Relaxed surfaces of VAg3Te4 (P-43m)

Miller indices refer to the conventional cell with roughly a = 6.4 Å. A slab's termination, or an adsorbate's site, needn't be the most stable one. Unless it was free, the lattice is the bulk crystal's, which may come from another functional.

A (100) slab (12 Ag, 16 Te and 4 V atoms), relaxed in r2SCAN:
32
Lattice="9.0629 0 0 0 9.0629 0 0 0 27.3768" pbc="T T F"
Ag 0 0 7.633
Te 4.531 2.597 8.869
Te 4.531 6.466 8.869
Te 0 2.229 9.037
Te 0 6.834 9.037
V 0 0 10.513
Ag 2.354 2.264 10.467
Ag 6.709 2.264 10.467
V 4.531 4.531 10.517
Ag 2.354 6.799 10.467
Ag 6.709 6.799 10.467
Te 2.125 0 11.977
Te 6.938 0 11.977
Te 2.372 4.531 12.016
Te 6.691 4.531 12.016
Ag 0 0 13.696
Ag 4.531 4.531 13.68
Te 0 2.16 15.361
Te 4.531 2.407 15.4
Te 4.531 6.656 15.4
Te 0 6.903 15.361
V 0 0 16.859
Ag 2.267 2.177 16.91
Ag 6.796 2.177 16.91
V 4.531 4.531 16.864
Ag 2.267 6.886 16.91
Ag 6.796 6.886 16.91
Te 2.303 4.531 18.34
Te 6.76 4.531 18.34
Te 1.935 0 18.507
Te 7.128 0 18.507
Ag 4.531 4.531 19.744

A (100) slab (6 Ag, 8 Te and 2 V atoms), relaxed in r2SCAN with the first 8 atoms held:
16
Lattice="6.4084 0 0 0 6.4084 0 0 0 25.6806" pbc="T T F"
Te 1.508 1.508 10.296
Te 4.9 4.9 10.296
Ag 0 0 11.992
Te 4.9 1.508 13.688
Te 1.508 4.9 13.688
V 0 0 15.196
Ag 3.204 0 15.196
Ag 0 3.204 15.196
Te 5.039 1.369 7.195
Te 1.369 5.039 7.195
Ag 3.204 0 8.72
Ag 0 3.204 8.72
V 0 0 8.811
Te 1.578 1.578 16.723
Te 4.83 4.83 16.723
Ag 0 0 18.11

A (111) slab (9 Ag, 12 Te and 3 V atoms), relaxed in r2SCAN with the first 8 atoms held:
24
Lattice="9.0629 0 0 4.5314 7.8487 0 0 0 23.8098" pbc="T T F"
Ag 4.531 0 10.98
Ag 2.266 3.924 10.98
Ag 6.797 3.924 10.98
Te 9.063 5.232 11.742
Te 2.399 1.385 11.959
Te 6.664 1.385 11.959
Te 4.531 5.079 11.959
V 4.531 2.616 12.83
Te 0 0 6.67
Ag 9.063 2.391 7.826
Ag 6.602 6.653 7.826
Ag 11.524 6.653 7.826
Te 6.933 4.003 8.251
Te 11.193 4.003 8.251
Te 9.063 7.692 8.251
V 9.063 5.232 9.123
Ag 2.334 1.348 14.646
Ag 6.729 1.348 14.646
Ag 4.531 5.153 14.646
V 0 0 15.167
Te 4.531 2.616 15.458
Te 9.063 2.352 15.929
Te 6.568 6.673 15.929
Te 11.557 6.673 15.929

A (211) slab (12 Ag, 16 Te and 4 V atoms), relaxed in r2SCAN with the first 16 atoms held:
32
Lattice="9.0629 0 0 0 11.0997 0 0 0 23.7168" pbc="T T F"
Ag 2.266 5.55 9.896
Ag 6.797 5.55 9.896
Te 2.133 2.829 9.973
Te 6.93 2.829 9.973
Te 4.531 6.529 11.051
V 0 3.7 11.204
Te 0 6.312 11.204
Ag 4.531 9.25 11.204
Ag 2.266 1.85 12.512
Ag 6.797 1.85 12.512
Te 2.399 10.229 12.589
Te 6.664 10.229 12.589
Te 0 2.829 13.667
V 4.531 0 13.821
Te 4.531 2.612 13.821
Ag 0 5.55 13.821
Te 0 10.662 7.215
Te 2.579 6.487 7.326
Te 6.484 6.487 7.326
Ag 2.011 9.067 7.912
Ag 7.052 9.067 7.912
Te 4.531 10.011 8.549
V 4.531 7.412 8.621
Ag 0 1.467 9.053
Ag 2.24 9.221 15.119
Ag 6.823 9.221 15.119
Te 2.145 6.433 15.394
Te 6.918 6.433 15.394
V 0 7.521 16.015
Ag 4.531 1.619 16.254
Te 4.531 10.094 16.308
Te 0 9.933 16.63

A (311) slab (18 Ag, 24 Te and 6 V atoms), relaxed in r2SCAN with the first 20 atoms held:
48
Lattice="9.0629 0 0 4.5314 15.0291 0 0 0 26.0397" pbc="T T F"
Te 9.063 12.377 10.917
Te 4.531 12.136 11.031
Te 2.133 4.822 11.144
Te 6.93 4.822 11.144
Ag 4.531 0 11.542
Ag 2.266 7.515 11.542
Ag 6.797 7.515 11.542
V 9.063 5.465 12.508
Te 4.531 8.278 12.85
Te 9.063 8.037 12.963
Te 2.399 0.723 13.077
Te 6.664 0.723 13.077
Ag 2.266 3.416 13.475
Ag 6.797 3.416 13.475
Ag 4.531 10.93 13.475
V 4.531 1.366 14.441
Te 9.063 4.179 14.782
Te 4.531 3.938 14.895
Te 6.664 11.654 15.009
Te 11.462 11.654 15.009
Te 7.113 13.147 7.185
Te 11.013 13.147 7.185
Te 9.063 2.153 7.786
Ag 4.531 8.253 8.046
Ag 2.074 0.541 8.246
Ag 6.989 0.541 8.246
V 9.063 13.778 8.682
Te 4.531 1.323 9.159
Te 6.752 9.013 9.248
Te 11.374 9.013 9.248
Ag 6.782 11.768 9.504
Ag 11.343 11.768 9.504
Ag 9.063 3.695 9.936
V 4.531 9.605 10.601
Ag 9.063 6.794 15.361
Ag 6.729 14.373 15.407
Ag 11.397 14.373 15.407
V 4.531 12.374 16.355
Te 9.063 14.963 16.721
Te 4.531 14.833 16.939
Ag 4.531 2.528 17.12
V 9.063 9.009 17.059
Te 7.037 7.587 17.196
Te 11.088 7.587 17.196
Ag 6.613 10.375 17.414
Ag 11.513 10.375 17.414
Te 4.531 11.451 18.723
Te 9.063 10.685 18.867
